Relaxed structures from a DFT study of AlH3(N(CH3)3) adsorbed on Al-terminated Al3Ta(110) precovered with 3.6 N(CH3)2 per nm²

They can include metastable forms and reference structures, such as a clean host or a free molecule. Learned potentials proposed many of the starting structures, and made any amorphous part.

A slab (Al67C13H42N6Ta18), relaxed in rev-vdW-DF2 with the first 48 atoms held:
146
Lattice="10.8783 0 0 -2.7196 12.8247 0 0 0 27.5" pbc="T T F"
Al 1.36 2.138 6
Al 4.079 2.138 6
Al 6.799 2.138 6
Al 9.518 2.138 6
Al -1.36 6.412 6
Al 1.36 6.412 6
Al 4.079 6.412 6
Al 6.799 6.412 6
Al -1.36 10.687 6
Al 1.36 10.687 6
Al 4.079 10.687 6
Al 6.799 10.687 6
Al 0 0 7.36
Ta 2.72 0 7.36
Al 5.439 0 7.36
Ta 8.159 0 7.36
Ta 0 4.275 7.36
Al 2.72 4.275 7.36
Ta 5.439 4.275 7.36
Al 8.159 4.275 7.36
Al 0 8.55 7.36
Ta 2.72 8.55 7.36
Al 5.439 8.55 7.36
Ta 8.159 8.55 7.36
Al 1.36 2.138 8.72
Al 4.079 2.138 8.72
Al 6.799 2.138 8.72
Al 9.518 2.138 8.72
Al -1.36 6.412 8.72
Al 1.36 6.412 8.72
Al 4.079 6.412 8.72
Al 6.799 6.412 8.72
Al -1.36 10.687 8.72
Al 1.36 10.687 8.72
Al 4.079 10.687 8.72
Al 6.799 10.687 8.72
Ta 0 0 10.079
Al 2.72 0 10.079
Ta 5.439 0 10.079
Al 8.159 0 10.079
Al 0 4.275 10.079
Ta 2.72 4.275 10.079
Al 5.439 4.275 10.079
Ta 8.159 4.275 10.079
Ta 0 8.55 10.079
Al 2.72 8.55 10.079
Ta 5.439 8.55 10.079
Al 8.159 8.55 10.079
Al 1.365 2.147 11.428
Al 6.809 2.144 11.444
Al 9.512 2.143 11.434
Al 4.074 2.151 11.438
Al -1.36 6.418 11.409
Al 1.36 6.419 11.412
Al 4.091 6.417 11.427
Al 6.788 6.418 11.429
Al -1.363 10.693 11.434
Al 1.365 10.696 11.435
Al 4.071 10.697 11.44
Al 6.807 10.692 11.439
Ta 2.719 -0.001 12.725
Ta 5.442 4.26 12.729
Ta 2.72 8.526 12.741
Ta 8.16 8.517 12.736
Ta 0 4.257 12.779
Ta 5.442 12.793 12.751
Al 2.729 4.287 12.916
Al 8.151 4.283 12.923
Al 5.44 8.569 12.941
Al 0.002 0.012 12.95
Al 5.439 0.035 12.966
Al 0.001 8.577 13.055
Al -1.352 6.42 14.037
Al 1.353 6.421 14.035
Al 1.375 2.149 14.136
Al 9.506 2.15 14.147
Al 4.092 6.417 14.137
Al 6.784 6.415 14.148
Al -1.343 10.736 14.134
Al 1.353 10.746 14.133
Al 4.071 2.19 14.167
Al 6.814 2.185 14.176
Al 4.054 10.689 14.168
Al 6.823 10.686 14.168
N 2.683 2.34 15.664
N 8.201 2.341 15.672
N 5.43 6.573 15.662
N 2.678 10.811 15.668
N 8.208 10.776 15.656
H 2.615 4.46 15.822
H 8.208 4.464 15.811
H 5.506 0.091 15.929
H 5.418 8.69 15.868
H 8.311 8.666 15.914
H 10.853 0.051 15.956
H 5.402 4.48 16.027
H 2.507 8.714 15.965
H 2.74 0.264 16.065
H 8.169 0.264 16.086
C 2.538 3.566 16.458
C 8.314 3.58 16.454
C 5.419 7.785 16.495
C 8.365 9.585 16.513
C 8.181 11.946 16.543
C 2.725 11.998 16.532
C 2.698 1.216 16.614
C 8.201 1.22 16.628
C 5.408 5.425 16.591
C 2.495 9.646 16.55
H 1.547 3.575 16.947
H 9.303 3.636 16.945
H -1.531 9.612 17.025
H 4.52 7.798 17.135
H 1.522 9.728 17.073
H 1.79 1.231 17.244
H 3.313 3.616 17.244
H 7.543 3.618 17.242
H 4.507 5.473 17.229
H 6.304 7.808 17.151
H 7.303 11.9 17.212
H -1.793 11.97 17.176
H 3.604 11.952 17.2
H 1.823 12.05 17.166
H 3.574 1.291 17.285
H 7.327 1.289 17.302
H 9.11 1.25 17.257
H 6.291 5.449 17.25
H 8.576 6.556 17.301
H 3.289 9.609 17.318
H 7.587 9.561 17.295
H 0.156 7.731 17.45
H 0.149 5.365 17.479
C 0.389 7.763 18.523
C 0.379 5.356 18.554
H 1.474 5.337 18.692
H 1.485 7.774 18.657
Al 8.65 6.573 18.913
H -0.066 4.462 19.013
H -0.045 8.67 18.964
N -0.193 6.57 19.18
H 8.243 7.957 19.63
H 8.235 5.207 19.66
C 0.117 6.587 20.628
H 1.209 6.585 20.786
H -0.324 5.701 21.102
H -0.318 7.488 21.079

A slab (Al67C13H42N6Ta18), relaxed in rev-vdW-DF2 with the first 48 atoms held:
146
Lattice="10.8783 0 0 -2.7196 12.8247 0 0 0 30" pbc="T T F"
Al 1.36 2.138 6
Al 4.079 2.138 6
Al 6.799 2.138 6
Al 9.518 2.138 6
Al -1.36 6.412 6
Al 1.36 6.412 6
Al 4.079 6.412 6
Al 6.799 6.412 6
Al -1.36 10.687 6
Al 1.36 10.687 6
Al 4.079 10.687 6
Al 6.799 10.687 6
Al 0 0 7.36
Ta 2.72 0 7.36
Al 5.439 0 7.36
Ta 8.159 0 7.36
Ta 0 4.275 7.36
Al 2.72 4.275 7.36
Ta 5.439 4.275 7.36
Al 8.159 4.275 7.36
Al 0 8.55 7.36
Ta 2.72 8.55 7.36
Al 5.439 8.55 7.36
Ta 8.159 8.55 7.36
Al 1.36 2.138 8.72
Al 4.079 2.138 8.72
Al 6.799 2.138 8.72
Al 9.518 2.138 8.72
Al -1.36 6.412 8.72
Al 1.36 6.412 8.72
Al 4.079 6.412 8.72
Al 6.799 6.412 8.72
Al -1.36 10.687 8.72
Al 1.36 10.687 8.72
Al 4.079 10.687 8.72
Al 6.799 10.687 8.72
Ta 0 0 10.079
Al 2.72 0 10.079
Ta 5.439 0 10.079
Al 8.159 0 10.079
Al 0 4.275 10.079
Ta 2.72 4.275 10.079
Al 5.439 4.275 10.079
Ta 8.159 4.275 10.079
Ta 0 8.55 10.079
Al 2.72 8.55 10.079
Ta 5.439 8.55 10.079
Al 8.159 8.55 10.079
Al 1.372 2.142 11.426
Al 4.069 2.143 11.428
Al 6.798 2.143 11.406
Al 9.519 2.144 11.408
Al -1.355 6.421 11.435
Al 1.352 6.421 11.443
Al 4.086 6.418 11.439
Al 6.796 6.42 11.432
Al -1.364 10.701 11.44
Al 1.369 10.693 11.446
Al 4.073 10.692 11.433
Al 6.805 10.697 11.429
Ta -0.001 4.244 12.739
Ta 5.44 4.249 12.739
Ta 8.159 8.549 12.726
Ta 0.005 12.812 12.729
Ta 2.722 8.519 12.755
Ta 5.439 12.808 12.774
Al 0.01 0.017 12.91
Al 5.433 0.003 12.921
Al 2.72 4.296 12.94
Al -0.001 8.582 12.975
Al 5.442 8.565 12.951
Al 8.159 4.301 13.055
Al 6.806 2.14 14.021
Al 9.508 2.142 14.033
Al 1.377 2.14 14.14
Al 4.066 2.14 14.141
Al -1.371 6.463 14.134
Al 6.813 6.467 14.128
Al 4.067 10.696 14.149
Al 6.813 10.708 14.139
Al 1.327 6.407 14.176
Al 4.102 6.413 14.169
Al -1.365 10.744 14.169
Al 1.377 10.741 14.181
N 2.717 2.309 15.667
N -0.062 6.503 15.677
N 5.492 6.518 15.664
N 2.77 10.887 15.681
N 8.126 10.917 15.652
H -0.022 0.218 15.778
H 5.543 0.182 15.825
H -0.186 4.396 15.949
H 2.687 4.428 15.854
H 5.619 4.417 15.923
H 0.025 8.606 15.952
H 5.409 8.618 15.951
H 2.737 0.22 16.057
H 2.705 8.809 16.085
H 8.16 8.847 16.085
C 7.996 12.165 16.424
C 2.695 3.528 16.488
C -0.246 5.321 16.54
C 5.68 5.338 16.522
C 5.466 7.693 16.544
C 2.912 12.12 16.471
C 2.728 1.172 16.609
C -0.035 7.684 16.55
C 2.742 9.762 16.633
C 8.133 9.807 16.62
H 6.996 12.234 16.884
H 6.675 5.377 17.008
H 9.635 5.358 17.024
H 3.902 12.147 16.965
H 1.803 3.538 17.135
H 3.586 3.567 17.14
H 7.219 2.771 17.248
H 0.838 7.643 17.227
H -0.945 7.726 17.174
H 4.592 7.651 17.218
H 6.375 7.73 17.169
H -2.129 12.197 17.231
H 1.84 1.209 17.263
H 3.624 1.223 17.256
H 0.516 5.298 17.339
H 4.913 5.31 17.32
H 1.857 9.837 17.292
H 3.642 9.778 17.275
H 7.231 9.847 17.259
H -1.863 9.881 17.283
H 2.132 12.169 17.251
H 9.825 2.128 17.757
H 6.37 1.406 18.024
C 6.656 2.458 18.139
H 5.748 3.077 18.239
H 8.473 4.338 18.649
H 5.788 12.822 18.909
Al 9.195 1.444 19.078
N 7.511 2.591 19.343
C 7.912 4.004 19.532
H 7.023 4.645 19.667
H 6.491 1.065 20.386
H 8.558 4.079 20.415
H 9.97 1.72 20.464
C 6.765 2.117 20.531
H 5.85 2.718 20.674
H 7.404 2.203 21.419

A slab (Al67C13H42N6Ta18), relaxed in rev-vdW-DF2 with the first 48 atoms held:
146
Lattice="10.8783 0 0 -2.7196 12.8247 0 0 0 30" pbc="T T F"
Al 1.36 2.138 6
Al 4.079 2.138 6
Al 6.799 2.138 6
Al 9.518 2.138 6
Al -1.36 6.412 6
Al 1.36 6.412 6
Al 4.079 6.412 6
Al 6.799 6.412 6
Al -1.36 10.687 6
Al 1.36 10.687 6
Al 4.079 10.687 6
Al 6.799 10.687 6
Al 0 0 7.36
Ta 2.72 0 7.36
Al 5.439 0 7.36
Ta 8.159 0 7.36
Ta 0 4.275 7.36
Al 2.72 4.275 7.36
Ta 5.439 4.275 7.36
Al 8.159 4.275 7.36
Al 0 8.55 7.36
Ta 2.72 8.55 7.36
Al 5.439 8.55 7.36
Ta 8.159 8.55 7.36
Al 1.36 2.138 8.72
Al 4.079 2.138 8.72
Al 6.799 2.138 8.72
Al 9.518 2.138 8.72
Al -1.36 6.412 8.72
Al 1.36 6.412 8.72
Al 4.079 6.412 8.72
Al 6.799 6.412 8.72
Al -1.36 10.687 8.72
Al 1.36 10.687 8.72
Al 4.079 10.687 8.72
Al 6.799 10.687 8.72
Ta 0 0 10.079
Al 2.72 0 10.079
Ta 5.439 0 10.079
Al 8.159 0 10.079
Al 0 4.275 10.079
Ta 2.72 4.275 10.079
Al 5.439 4.275 10.079
Ta 8.159 4.275 10.079
Ta 0 8.55 10.079
Al 2.72 8.55 10.079
Ta 5.439 8.55 10.079
Al 8.159 8.55 10.079
Al 1.364 2.147 11.431
Al 6.808 2.144 11.442
Al 9.511 2.142 11.433
Al 4.074 2.151 11.441
Al -1.36 6.418 11.412
Al 1.361 6.419 11.406
Al 4.091 6.417 11.427
Al 6.789 6.418 11.427
Al -1.362 10.694 11.435
Al 1.364 10.696 11.435
Al 4.071 10.697 11.439
Al 6.807 10.691 11.439
Ta 2.718 0.003 12.73
Ta 5.441 4.262 12.729
Ta 2.721 8.525 12.742
Ta 8.161 8.517 12.736
Ta 5.442 12.791 12.749
Ta -0.002 4.261 12.774
Al 2.728 4.287 12.91
Al 8.15 4.283 12.923
Al 5.441 8.57 12.941
Al 0.001 0.013 12.957
Al 5.438 0.037 12.966
Al 0 8.573 13.059
Al -1.348 6.415 14.05
Al 1.354 6.415 14.023
Al 1.367 2.163 14.144
Al 9.504 2.152 14.144
Al 4.099 6.417 14.14
Al 6.788 6.416 14.137
Al -1.342 10.736 14.134
Al 1.352 10.744 14.131
Al 4.061 2.197 14.175
Al 6.805 2.182 14.17
Al 4.057 10.696 14.164
Al 6.829 10.68 14.17
N 8.185 2.326 15.66
N 2.666 2.378 15.673
N 5.445 6.579 15.667
N 2.677 10.809 15.665
N 8.217 10.764 15.668
H 8.181 4.447 15.797
H 2.653 4.5 15.802
H 5.466 0.088 15.941
H 2.579 8.709 15.928
H 5.465 8.697 15.866
H 8.344 8.656 15.923
H 10.852 0.039 15.965
H 5.442 4.489 16.043
H 8.164 0.248 16.071
H 2.709 0.307 16.093
C 8.295 3.566 16.445
C 2.533 3.62 16.451
C 5.458 7.793 16.494
C 2.519 9.629 16.529
C 8.402 9.576 16.521
C 2.691 11.99 16.539
C 8.192 1.204 16.615
C 2.671 1.263 16.635
C 5.45 5.437 16.601
C 8.192 11.936 16.553
H 9.284 3.62 16.933
H 1.536 3.677 16.928
H -1.481 9.611 17.007
H 1.533 9.659 17.032
H -1.058 6.478 17.064
H 4.566 7.824 17.145
H 6.348 7.803 17.145
H 9.1 1.239 17.244
H 7.518 3.594 17.23
H 3.302 3.657 17.245
H 6.343 5.476 17.249
H 7.322 11.888 17.233
H -1.774 11.97 17.175
H 1.777 12.025 17.157
H 3.56 11.956 17.22
H 1.763 1.29 17.264
H 3.548 1.338 17.306
H 7.317 1.267 17.288
H 4.561 5.477 17.257
H 7.639 9.547 17.32
H 3.3 9.611 17.312
H 1.55 7.073 17.434
H -0.016 8.717 18.358
H 2.062 5.697 18.451
Al -0.942 5.851 18.55
C 1.795 6.761 18.459
H -0.281 4.39 18.699
H 2.648 7.354 18.833
N 0.609 6.952 19.331
C 0.23 8.383 19.373
H 8.74 6.216 19.57
H 1.06 8.993 19.768
H -0.655 8.502 20.012
H 1.174 5.408 20.656
C 0.915 6.474 20.699
H 1.759 7.043 21.124
H 0.029 6.601 21.333
